Relaxed structures: Rb2CdSnTe4

One point defect at a time was put into Rb2CdSnTe4: Cd vacancy; F interstitial. The perfect cell has 32 atoms. Its lattice was held, and the atoms relaxed.

Rb2CdSnTe4 (I-42m), relaxed in r2SCAN+rVV10:
{"group": "I-42m", "cell": {"a": 8.807, "c": 7.396}, "sites": [["Cd", "2a", 0, 0, 0], ["Rb", "4c", 0, 0.5, 0], ["Sn", "2b", 0, 0, 0.5], ["Te", "8i", 0.172, 0.172, 0.7394]]}

A neutral Cd vacancy in Rb2CdSnTe4 (I-42m), 32-atom cell, relaxed in r2SCAN:
{"group": "I-4m2", "cell": {"a": 12.654, "c": 14.94}, "sites": [["Cd", "2b", 0, 0, 0.5], ["Cd", "2c", 0, 0.5, 0.25], ["Cd", "2d", 0, 0.5, 0.75], ["Rb", "8g", 0.2437, 0.2437, 0], ["Rb", "8h", 0.2464, 0.2536, 0.75], ["Sn", "4e", 0, 0, 0.2567], ["Sn", "4f", 0, 0.5, 0], ["Te", "8i", 0, 0.1713, 0.6263], ["Te", "8i", 0, 0.1717, 0.144], ["Te", "8i", 0, 0.3316, 0.3777], ["Te", "8i", 0, 0.3318, 0.8802]]}

A neutral Cd vacancy in Rb2CdSnTe4 (I-42m), 32-atom cell, relaxed in PBEsol:
{"group": "I-4m2", "cell": {"a": 12.38, "c": 14.677}, "sites": [["Cd", "2b", 0, 0, 0.5], ["Cd", "2c", 0, 0.5, 0.25], ["Cd", "2d", 0, 0.5, 0.75], ["Rb", "8g", 0.2439, 0.2439, 0], ["Rb", "8h", 0.2407, 0.2593, 0.75], ["Sn", "4e", 0, 0, 0.2599], ["Sn", "4f", 0, 0.5, 0.0048], ["Te", "8i", 0, 0.1775, 0.623], ["Te", "8i", 0, 0.1872, 0.1587], ["Te", "8i", 0, 0.3227, 0.3707], ["Te", "8i", 0, 0.3286, 0.8802]]}

A neutral Cd vacancy in Rb2CdSnTe4 (I-42m), 32-atom cell, relaxed in r2SCAN+rVV10:
{"group": "I-4m2", "cell": {"a": 12.455, "c": 14.793}, "sites": [["Cd", "2b", 0, 0, 0.5], ["Cd", "2c", 0, 0.5, 0.25], ["Cd", "2d", 0, 0.5, 0.75], ["Rb", "8g", 0.2453, 0.2453, 0], ["Rb", "8h", 0.2471, 0.2529, 0.75], ["Sn", "4e", 0, 0, 0.2538], ["Sn", "4f", 0, 0.5, 0], ["Te", "8i", 0, 0.1736, 0.6273], ["Te", "8i", 0, 0.1745, 0.1405], ["Te", "8i", 0, 0.3281, 0.3777], ["Te", "8i", 0, 0.3285, 0.8799]]}

A neutral F interstitial in Rb2CdSnTe4 (I-42m), 32-atom cell, relaxed in r2SCAN:
33
Lattice="8.9478 0 7.4698 8.9478 0 -7.4698 0 8.9478 -7.4698" pbc="T T T"
Sn 8.633 8.633 -11.624
Te 11.855 5.981 -9.298
Te 7.511 7.511 -9.345
Rb 8.938 4.426 -7.492
Sn 13.43 4.482 -7.456
Rb 13.53 8.739 -7.478
Rb 4.426 8.938 -7.492
Cd 8.927 8.927 -7.333
Te 7.268 1.485 -5.755
Te 11.87 2.922 -5.764
Te 6.01 6.01 -5.815
Te 1.485 7.268 -5.755
Te 14.945 5.997 -5.587
Te 10.4 7.27 -5.46
Cd 13.372 4.424 -3.764
Sn 8.84 8.84 -3.782
Rb 13.332 8.931 -3.762
Rb 12.952 0.195 -3.641
Rb 9.143 4.004 -3.641
F 9.974 1.026 -3.428
Cd 5.116 5.116 -3.366
Te 1.427 1.427 -2.012
Te 7.288 7.288 -2.05
Te 14.937 2.911 -1.868
Te 11.859 5.989 -1.868
Te 5.981 2.907 -1.829
Te 10.769 1.821 -0.968
Sn 13.417 4.469 -0.109
Cd 8.864 8.864 -0.142
Rb 8.739 4.582 -0.008
Te 11.735 2.788 1.455
Te 7.27 1.453 2.009
Rb 8.931 4.384 3.708

A neutral F interstitial in Rb2CdSnTe4 (I-42m), 32-atom cell, relaxed in PBEsol:
33
Lattice="8.7542 0 7.3383 8.7542 0 -7.3383 0 8.7542 -7.3383" pbc="T T T"
Sn 8.403 8.403 -11.426
Te 11.563 5.878 -9.151
Te 7.275 7.275 -9.14
Rb 8.749 4.321 -7.368
Rb 4.321 8.749 -7.368
Sn 13.154 4.4 -7.33
Rb 13.219 8.551 -7.343
Cd 8.716 8.716 -7.204
Te 7.071 1.502 -5.674
Te 11.589 2.835 -5.67
Te 5.945 5.945 -5.725
Te 1.502 7.071 -5.674
Te 14.668 5.913 -5.46
Te 10.225 7.073 -5.376
Cd 13.079 4.325 -3.69
Sn 8.666 8.666 -3.716
Rb 13.044 8.743 -3.695
Rb 12.707 0.17 -3.59
Rb 8.925 3.953 -3.59
F 9.765 1.011 -3.355
Cd 5.024 5.024 -3.315
Te 7.108 7.108 -1.992
Te 1.446 1.446 -1.946
Te 5.878 2.808 -1.812
Te 14.641 2.797 -1.845
Te 11.551 5.887 -1.845
Te 10.531 1.777 -0.983
Sn 13.127 4.373 -0.092
Cd 8.683 8.683 -0.124
Rb 8.551 4.465 -0.005
Te 11.455 2.701 1.476
Te 7.073 1.471 1.962
Rb 8.743 4.29 3.643

A neutral F interstitial in Rb2CdSnTe4 (I-42m), 32-atom cell, relaxed in r2SCAN+rVV10:
33
Lattice="8.807 0 7.3964 8.807 0 -7.3964 0 8.807 -7.3964" pbc="T T T"
Sn 8.49 8.49 -11.5
Te 7.349 7.349 -9.258
Te 11.618 5.905 -9.235
Rb 8.804 4.348 -7.425
Sn 13.219 4.412 -7.39
Rb 13.308 8.591 -7.399
Rb 4.348 8.804 -7.425
Cd 8.779 8.779 -7.283
Te 7.139 1.488 -5.686
Te 11.654 2.847 -5.696
Te 5.957 5.957 -5.744
Te 1.488 7.139 -5.686
Te 14.738 5.931 -5.502
Te 10.271 7.137 -5.424
Sn 8.721 8.721 -3.751
Cd 13.152 4.345 -3.723
Rb 13.127 8.785 -3.727
Rb 12.8 0.164 -3.607
Rb 8.971 3.993 -3.607
F 9.831 1.024 -3.377
Cd 4.964 4.964 -3.38
Te 1.449 1.449 -1.987
Te 7.166 7.166 -2.032
Te 5.905 2.81 -1.839
Te 14.725 2.842 -1.838
Te 11.649 5.918 -1.838
Te 10.614 1.807 -0.974
Sn 13.217 4.41 -0.088
Cd 8.734 8.734 -0.143
Rb 8.591 4.501 -0.003
Te 11.545 2.738 1.486
Te 7.137 1.464 1.972
Rb 8.785 4.32 3.67
